Relaxed structures: I4/m Nb5Te4(110) on I4/mmm In(101)

4 cells of Nb5Te4(110) on 11 of In(101), with [1-13] along [31-3]; the film is strained by +1.8% and −4.4% in the plane and +1.2% along its normal. The learned potential PET-MAD placed the film on the substrate, for up to three pairs of terminations. DFT then relaxed up to 6 Å on each side of the interface, with the rest of the substrate held and the rest of the film rigid, and the same atoms of each slab alone.

The interface (55 In, 40 Nb and 32 Te atoms), relaxed in r2SCAN+rVV10:
127
Lattice="-1.6535 8.6457 0 -11.5745 -2.8819 0 0 0 40.32" pbc="T T F"
In -9.921 -1.832 7.203
In -11.575 1.05 7.203
In -8.268 1.05 7.203
In -4.96 1.05 7.203
In -1.653 1.05 7.203
In -9.921 3.932 7.203
In -6.614 3.932 7.203
In -3.307 3.932 7.203
In -8.268 6.814 7.203
In -4.96 6.814 7.203
In -1.653 6.814 7.203
In -11.574 -2.818 9.911
In -9.921 0.064 9.911
In -6.614 0.064 9.911
In -3.307 0.064 9.911
In -11.574 2.946 9.911
In -8.267 2.946 9.911
In -4.96 2.946 9.911
In -1.653 2.946 9.911
In -9.921 5.828 9.911
In -6.614 5.828 9.911
In -3.307 5.828 9.911
In -11.575 -0.913 12.542
In -8.268 -0.913 12.542
In -4.96 -0.913 12.542
In -9.921 1.969 12.542
In -6.614 1.969 12.542
In -3.307 1.969 12.542
In -11.575 4.851 12.542
In -8.268 4.851 12.542
In -4.96 4.851 12.542
In -1.653 4.851 12.542
In -3.307 7.733 12.542
In -6.725 4.009 15.036
In -9.754 -2.108 15.077
In -11.568 0.988 15.159
In -1.677 1.076 15.177
In -8.033 6.968 15.173
In -3.494 3.978 15.333
In -8.302 0.947 15.362
In -1.432 6.624 15.386
In -4.665 6.897 15.403
In -5.028 1.14 15.456
In -9.818 3.716 15.806
In -10.474 -0.619 17.597
In -6.506 2.735 17.745
In -1.92 2.955 17.742
In -9.683 6.082 17.707
In -6.558 5.781 17.81
In -2.148 8.336 17.87
In -3.475 0.133 18.076
In -12.118 2.802 18.36
In -3.586 5.543 18.382
In -6.425 -0.181 18.514
In -9.283 1.905 18.504
Te -4.674 2.889 20.28
Te -11.271 5.725 20.362
Te -1.46 1.192 20.684
Te -8.066 4.162 20.679
Nb -7.107 1.536 20.947
Nb -2.092 7.223 20.864
Nb -4.191 0.261 21.066
Nb -10.752 3.082 21.086
Te -9.768 0.451 21.424
Te -4.825 6.278 21.383
Te -6.577 -1.109 21.636
Te -1.613 4.625 21.602
Nb -5.945 3.902 22.622
Nb -10.932 -1.869 22.656
Nb -3.096 2.477 22.654
Nb -9.687 5.379 22.692
Nb -2.133 -0.256 23.18
Nb -8.739 2.635 23.187
Nb -5.523 1.198 23.285
Nb -12.133 4.083 23.264
Nb -8.181 -0.095 23.693
Nb -11.274 1.354 23.677
Nb -3.231 5.67 23.663
Nb -6.32 7.11 23.69
Te -1.104 2.011 24.698
Te -7.699 4.889 24.709
Te -9.374 -2.282 24.942
Te -4.41 3.482 24.923
Nb -3.619 0.906 25.519
Nb -6.926 2.347 25.519
Nb -10.233 3.788 25.519
Nb -1.965 8.111 25.519
Te -6.186 -0.324 25.773
Te -9.493 1.117 25.773
Te -1.226 5.439 25.773
Te -4.532 6.88 25.773
Te -11.369 -2.357 28.026
Te -3.101 1.966 28.026
Te -6.408 3.406 28.026
Te -9.715 4.847 28.026
Nb -5.665 0.736 28.278
Nb -8.972 2.177 28.278
Nb -12.279 3.618 28.278
Nb -4.012 7.94 28.278
Te -8.191 -0.415 28.869
Te -11.498 1.026 28.869
Te -3.23 5.349 28.869
Te -6.537 6.79 28.869
Nb -1.209 1.76 30.132
Nb -4.516 3.201 30.132
Nb -7.823 4.642 30.132
Nb -11.13 6.083 30.132
Nb -3.838 0.39 30.478
Nb -7.145 1.831 30.478
Nb -10.452 3.272 30.478
Nb -2.184 7.595 30.478
Nb -6.459 -0.933 31.055
Nb -9.765 0.508 31.055
Nb -1.498 4.831 31.055
Nb -4.805 6.272 31.055
Te -11.043 -1.628 32.364
Te -2.775 2.695 32.364
Te -6.082 4.136 32.364
Te -9.389 5.577 32.364
Nb -2.015 0.045 32.466
Nb -5.322 1.485 32.466
Nb -8.629 2.926 32.466
Nb -11.936 4.367 32.466
Te -4.522 -1.077 33.227
Te -7.829 0.364 33.227
Te -11.136 1.805 33.227
Te -2.869 6.128 33.227

The strained slab of I4/m Nb5Te4(110) alone (40 Nb and 32 Te atoms), relaxed in r2SCAN+rVV10:
72
Lattice="-1.6535 8.6457 0 -11.5745 -2.8819 0 0 0 26.88" pbc="T T F"
Te -1.376 1.405 6.858
Te -7.99 4.287 6.858
Te -4.794 2.632 7.234
Te -11.408 5.513 7.234
Nb -3.691 0.149 7.906
Nb -7.459 1.754 7.925
Nb -10.305 3.031 7.906
Nb -2.499 7.518 7.925
Te -6.437 -0.928 8.077
Te -1.476 4.836 8.077
Te -9.854 0.325 8.301
Te -4.893 6.089 8.301
Nb -11.396 -1.852 9.294
Nb -2.622 2.379 9.265
Nb -6.435 3.912 9.294
Nb -9.236 5.261 9.265
Nb -5.421 1.213 9.891
Nb -12.035 4.095 9.891
Nb -2.201 -0.28 10.084
Nb -8.815 2.602 10.084
Nb -7.91 -0.087 10.388
Nb -11.495 1.378 10.385
Nb -2.95 5.677 10.388
Nb -6.534 7.142 10.385
Te -9.348 -2.319 11.36
Te -4.388 3.445 11.36
Te -1.094 2.026 11.616
Te -7.708 4.908 11.616
Nb -3.602 0.908 12.26
Nb -6.909 2.349 12.26
Nb -10.216 3.79 12.26
Nb -1.948 8.112 12.26
Te -6.169 -0.323 12.513
Te -9.476 1.118 12.513
Te -1.209 5.441 12.513
Te -4.516 6.881 12.513
Te -11.352 -2.356 14.767
Te -3.084 1.967 14.767
Te -6.391 3.408 14.767
Te -9.698 4.849 14.767
Nb -5.648 0.737 15.019
Nb -8.955 2.178 15.019
Nb -12.262 3.619 15.019
Nb -3.995 7.942 15.019
Te -8.174 -0.413 15.61
Te -11.481 1.027 15.61
Te -3.213 5.35 15.61
Te -6.52 6.791 15.61
Nb -1.192 1.761 16.873
Nb -4.499 3.202 16.873
Nb -7.806 4.643 16.873
Nb -11.113 6.084 16.873
Nb -3.821 0.391 17.218
Nb -7.128 1.832 17.218
Nb -10.435 3.273 17.218
Nb -2.167 7.596 17.218
Nb -6.442 -0.931 17.796
Nb -9.749 0.51 17.796
Nb -1.481 4.832 17.796
Nb -4.788 6.273 17.796
Te -11.026 -1.627 19.104
Te -2.758 2.696 19.104
Te -6.065 4.137 19.104
Te -9.372 5.578 19.104
Nb -1.998 0.046 19.207
Nb -5.306 1.487 19.207
Nb -8.612 2.928 19.207
Nb -11.919 4.369 19.207
Te -4.505 -1.076 19.968
Te -7.812 0.365 19.968
Te -11.119 1.806 19.968
Te -2.852 6.129 19.968
